Relaxed structures: In0.0625Al0.25Ga0.6875N/Al0.1875Ga0.8125N on GaN(0001)

Each layer is strained to the substrate's lattice, and an alloy is one quasirandom cell.

A superlattice of the two layers (Al11Ga36InN48), relaxed in r2SCAN:
96
Lattice="6.364 0 0 -3.182 5.5114 0 0 0 30.9214" pbc="T T T"
N 3.184 3.667 0.606
N 1.556 0.94 0.679
N 4.81 0.942 0.678
N -0.001 3.627 0.682
Al 0.002 1.835 1.294
Ga 3.181 1.841 1.287
Ga -1.596 4.589 1.279
Ga 1.598 4.587 1.272
N 0.004 1.837 3.194
N 3.181 1.84 3.244
N -1.593 4.59 3.236
N 1.595 4.588 3.219
Ga 1.587 0.918 3.873
Ga 4.78 0.913 3.854
Ga 0.007 3.672 3.862
Ga 3.178 3.678 3.879
N 1.592 0.88 5.843
N 4.777 0.869 5.803
N 0.012 3.715 5.826
N 3.175 3.716 5.84
Ga -0.017 1.845 6.428
Ga 3.203 1.842 6.429
Al -1.587 4.572 6.411
Al 1.591 4.595 6.444
N -1.585 4.482 8.285
N -0.125 1.87 8.363
N 3.313 1.867 8.371
N 1.591 4.637 8.368
Al 4.779 0.924 9.023
Ga -0.004 3.672 9.019
Ga 3.192 3.677 9.008
In 1.591 0.911 9.054
N 4.813 0.942 10.947
N 0 3.637 11.002
N 3.187 3.68 10.979
N 1.557 0.94 11.173
Ga 1.592 4.604 11.618
Al -0.018 1.844 11.653
Ga 3.206 1.844 11.651
Ga -1.587 4.579 11.671
N -0.018 1.845 13.551
N 3.19 1.843 13.601
N -1.593 4.59 13.62
N 1.588 4.602 13.586
Ga 1.581 0.932 14.219
Ga 4.774 0.926 14.244
Ga 0.001 3.671 14.232
Ga 3.175 3.676 14.236
N 1.588 0.964 16.196
N 4.771 0.96 16.209
N 0 3.636 16.187
N 3.177 3.636 16.184
Al -0.001 1.837 16.79
Al 3.177 1.84 16.794
Ga -1.596 4.596 16.796
Ga 1.591 4.594 16.804
N -0.002 1.839 18.68
N 3.179 1.88 18.696
N -1.628 4.574 18.752
N 1.623 4.574 18.757
Ga 1.59 0.926 19.342
Ga 4.77 0.927 19.342
Al 3.18 3.668 19.348
Ga -0.003 3.669 19.356
N 3.181 3.671 21.248
N 1.589 0.921 21.298
N 4.772 0.921 21.297
N -0.002 3.671 21.309
Ga -0.002 1.835 21.941
Ga 3.181 1.842 21.928
Ga -1.6 4.591 21.927
Ga 1.597 4.591 21.926
N -0.001 1.834 23.894
N 3.181 1.837 23.882
N -1.595 4.594 23.889
N 1.593 4.594 23.888
Ga 1.593 0.92 24.533
Ga 4.769 0.92 24.533
Ga -0.001 3.674 24.524
Ga 3.181 3.671 24.528
N 1.594 0.956 26.501
N 4.769 0.956 26.501
N 0 3.636 26.481
N 3.182 3.632 26.48
Al 0 1.834 27.077
Al 3.182 1.836 27.093
Ga -1.593 4.591 27.098
Ga 1.592 4.591 27.099
N 0 1.835 28.964
N 3.182 1.874 28.994
N -1.624 4.573 29.052
N 1.624 4.572 29.053
Ga 1.589 0.926 29.639
Ga 4.776 0.927 29.64
Ga -0.001 3.661 29.649
Al 3.183 3.665 29.637

A superlattice of the two layers (Al10Ga37InN48), relaxed in r2SCAN:
96
Lattice="6.364 0 0 -3.182 5.5114 0 0 0 30.9214" pbc="T T T"
N 1.595 4.589 0.641
N 0.004 1.838 0.672
N 3.181 1.841 0.667
N -1.593 4.591 0.659
Ga 1.593 0.916 1.308
Ga 4.773 0.91 1.286
Ga 0.007 3.681 1.296
Ga 3.178 3.679 1.304
N 4.774 0.868 3.233
N 1.594 0.879 3.275
N 0.012 3.718 3.258
N 3.175 3.717 3.266
Al -1.587 4.572 3.841
Ga -0.017 1.845 3.852
Ga 3.204 1.843 3.858
Al 1.592 4.595 3.874
N -1.586 4.482 5.713
N -0.126 1.868 5.787
N 3.313 1.866 5.797
N 1.591 4.637 5.796
Al 4.779 0.924 6.45
Ga -0.005 3.67 6.441
Ga 3.192 3.675 6.432
In 1.591 0.911 6.48
N 4.814 0.942 8.374
N 0 3.633 8.421
N 3.187 3.677 8.399
N 1.558 0.939 8.601
Ga 1.591 4.6 9.035
Al -0.018 1.845 9.081
Ga 3.206 1.845 9.078
Ga -1.587 4.574 9.088
N -0.018 1.849 10.981
N 3.19 1.847 11.032
N -1.593 4.583 11.032
N 1.588 4.596 10.997
Ga 1.581 0.924 11.631
Ga 4.774 0.917 11.657
Ga 0.001 3.677 11.661
Ga 3.175 3.682 11.664
N 1.588 0.879 13.595
N 4.77 0.875 13.609
N 0 3.718 13.627
N 3.177 3.718 13.623
Ga -0.001 1.837 14.213
Ga 3.177 1.84 14.217
Al -1.596 4.591 14.209
Al 1.591 4.589 14.22
N -1.629 4.571 16.11
N 1.624 4.571 16.117
N -0.002 1.836 16.153
N 3.18 1.876 16.17
Ga 1.59 0.908 16.768
Ga 4.77 0.909 16.767
Ga -0.003 3.682 16.758
Al 3.181 3.68 16.753
N 1.589 0.915 18.717
N 4.772 0.915 18.717
N -0.002 3.678 18.714
N 3.181 3.679 18.657
Ga -0.001 1.837 19.345
Ga 3.18 1.845 19.333
Ga -1.599 4.59 19.346
Ga 1.596 4.59 19.345
N -0.001 1.836 21.3
N 3.181 1.839 21.29
N -1.594 4.594 21.305
N 1.592 4.594 21.304
Ga 1.592 0.923 21.943
Ga 4.77 0.923 21.943
Ga -0.001 3.674 21.937
Ga 3.181 3.671 21.939
N 1.593 0.959 23.911
N 4.77 0.959 23.911
N -0.001 3.636 23.893
N 3.181 3.633 23.888
Al -0.001 1.835 24.49
Al 3.181 1.838 24.501
Ga -1.594 4.593 24.505
Ga 1.593 4.593 24.506
N 0 1.836 26.38
N 3.181 1.879 26.4
N -1.627 4.573 26.457
N 1.626 4.573 26.459
Ga 1.592 0.926 27.045
Ga 4.772 0.927 27.046
Al 3.182 3.667 27.049
Ga -0.001 3.667 27.051
N 3.184 3.669 28.945
N 1.592 0.921 28.999
N 4.773 0.923 28.999
N -0.002 3.67 29.001
Ga 0.002 1.837 29.638
Ga 3.181 1.845 29.63
Ga -1.598 4.589 29.622
Ga 1.598 4.588 29.613
